Relaxed structures: PbTiO3/CaHfO3 on AgNbO3(001)

Each layer is strained to the substrate's lattice, and an alloy is one ordered cell. In a superlattice, the layers' middles were held while the interfaces relaxed.

A superlattice of the two layers (Ca11Hf11O72Pb13Ti13), relaxed in r2SCAN:
120
Lattice="5.555 0 0 0 5.555 0 0 0 47.7321" pbc="T T T"
Hf 0.006 5.503 0.087
Ti 2.717 2.725 0.162
O 3.922 1.26 0.414
O 4.32 3.956 0.43
Ca 5.502 2.546 1.966
O 2.289 2.924 2.019
Ca 2.8 5.305 1.965
O 0.503 0.188 2.062
O 3.824 1.043 3.615
O 4.492 3.825 3.613
Hf 2.794 2.766 4.055
Hf 5.531 5.552 4.058
O 1.095 1.664 4.485
O 1.675 4.437 4.462
Ca 2.707 0.25 6.031
O 3.348 2.568 6.045
Ca 0.065 3.031 6.038
O 4.979 5.344 6.053
O 1.086 1.688 7.611
O 1.691 4.466 7.611
Hf 0 0 8.049
Hf 2.777 2.777 8.049
O 3.864 1.089 8.487
O 4.469 3.867 8.487
O 0.559 0.2 10.061
Ca 5.498 2.522 10.061
O 2.218 2.978 10.061
Ca 2.834 5.3 10.061
O 3.864 1.089 11.636
O 4.469 3.867 11.636
Hf 0 0 12.074
Hf 2.777 2.777 12.074
O 1.086 1.688 12.511
O 1.691 4.466 12.511
Ca 2.721 0.255 14.086
O 3.337 2.577 14.086
Ca 0.057 3.033 14.086
O 4.996 5.355 14.086
O 1.088 1.683 15.634
O 1.68 4.464 15.663
Hf 5.545 0.011 16.09
Hf 2.772 2.776 16.089
O 3.85 1.086 16.524
O 4.459 3.873 16.546
O 0.541 0.239 18.095
Ca 5.471 2.552 18.144
O 2.212 2.946 18.092
Ca 2.819 5.293 18.12
O 3.872 1.135 19.678
O 4.428 3.919 19.726
Hf 0.014 0.016 20.084
Hf 2.724 2.766 20.092
O 1.749 4.555 20.309
O 0.972 1.808 20.532
Pb 2.761 0.098 22.21
O 3.163 2.766 22.167
O 5.303 5.369 22.18
Ca 5.539 2.946 22.329
O 1.293 1.442 23.88
O 1.449 4.154 23.936
Ti 5.548 0.117 24.083
Ti 2.82 2.893 24.079
O 4.116 1.283 24.222
O 4.258 4.041 24.27
Pb 2.798 0.205 26.111
O 2.638 2.664 26.074
Pb 0.03 2.982 26.097
O 0.173 5.473 26.072
O 4.185 4.1 27.949
Ti 0.021 0.11 28.039
O 4.165 1.317 27.958
Ti 2.787 2.887 28.038
O 1.427 1.305 28.144
O 1.374 4.085 28.133
Pb 2.79 0.151 30.029
O 2.901 2.711 30.011
Pb 0.006 2.93 30.027
O 5.443 5.483 30.012
O 1.384 1.394 31.898
O 1.394 4.171 31.898
Ti 0 0 31.98
Ti 2.777 2.777 31.98
O 4.161 1.384 32.062
O 4.171 4.161 32.062
O 0.115 0 33.949
Pb 2.781 0 33.949
O 2.663 2.778 33.949
Pb 5.552 2.777 33.949
O 4.161 1.384 35.836
O 4.171 4.161 35.836
Ti 0 0 35.918
Ti 2.777 2.777 35.918
O 1.384 1.394 36
O 1.394 4.171 36
Pb 2.774 0 37.887
O 5.44 0 37.887
Pb 0.003 2.778 37.887
O 2.892 2.777 37.887
O 1.37 1.464 39.767
O 1.409 4.245 39.765
Ti 5.553 5.471 39.839
O 4.181 1.453 39.926
Ti 2.782 2.69 39.864
O 4.16 4.233 39.924
O 0.124 0.105 41.82
Pb 0.02 2.585 41.804
O 2.662 2.891 41.818
Pb 2.765 5.348 41.807
O 4.2 1.488 43.683
O 4.152 4.26 43.692
Ti 2.798 2.68 43.839
Ti 5.542 5.466 43.768
O 1.375 1.491 43.884
O 1.413 4.267 43.894
O 5.392 0.121 45.739
Pb 0.003 2.639 45.695
Pb 2.754 5.38 45.711
O 2.967 2.869 45.778
O 1.167 1.715 47.624
O 1.696 4.413 47.634
